Relaxed structures from a DFT study of gaseous AsH2(NCO); name: (isocyanato)arsine

They can include metastable forms and fragments. An ion may have rearranged or come apart. Learned potentials proposed many of the starting structures.

The neutral form of AsH2(NCO) (1 As, 1 C, 2 H, 1 N and 1 O atoms, singlet), relaxed in ωB97X-D3(BJ):
6
pbc="F F F"
As 0.244 -1.116 0.637
H 0.76 -0.485 1.917
H 1.654 -1.323 0.114
O -1.737 1.474 -1.534
C -0.912 0.953 -0.893
N -0.009 0.496 -0.242

The cation of AsH2(NCO) (1 As, 1 C, 2 H, 1 N and 1 O atoms, charge +1, doublet), relaxed in ωB97X-D3(BJ):
6
pbc="F F F"
As 0.722 -0.821 0.548
H 0.538 -0.202 1.908
H 2.171 -0.812 0.162
O -2.211 1.025 -1.118
C -1.184 0.608 -0.852
N -0.036 0.201 -0.648

The anion of AsH2(NCO) (1 As, 1 C, 2 H, 1 N and 1 O atoms, charge -1, doublet), relaxed in ωB97X-D3(BJ):
6
pbc="F F F"
As 0.366 -1.34 0.852
H 0.793 -0.442 1.999
H 1.733 -1.251 0.198
O -1.969 1.02 -1.681
C -0.959 1.01 -1.012
N 0.036 1.004 -0.356

The neutral form of AsH(NCO) (1 As, 1 C, 1 H, 1 N and 1 O atoms, doublet), relaxed in ωB97X-D3(BJ):
5
pbc="F F F"
As -0.186 -1.277 -0.979
H -1.349 -1.961 -0.277
O 1.134 2.06 0.619
C 0.535 1.085 0.397
N -0.134 0.093 0.24

The cation of AsH(NCO) (1 As, 1 C, 1 H, 1 N and 1 O atoms, charge +1, singlet), relaxed in ωB97X-D3(BJ):
5
pbc="F F F"
As 0.199 -1.309 -0.808
H -1.156 -1.979 -0.625
O 0.829 2.093 0.823
C 0.366 1.117 0.47
N -0.238 0.078 0.14

The anion of AsH(NCO) (1 As, 1 C, 1 H, 1 N and 1 O atoms, charge -1, singlet), relaxed in ωB97X-D3(BJ):
5
pbc="F F F"
As -0.326 -1.444 -1.005
H -1.444 -1.903 -0.068
O 1.154 2.12 0.669
C 0.597 1.108 0.342
N 0.02 0.119 0.061
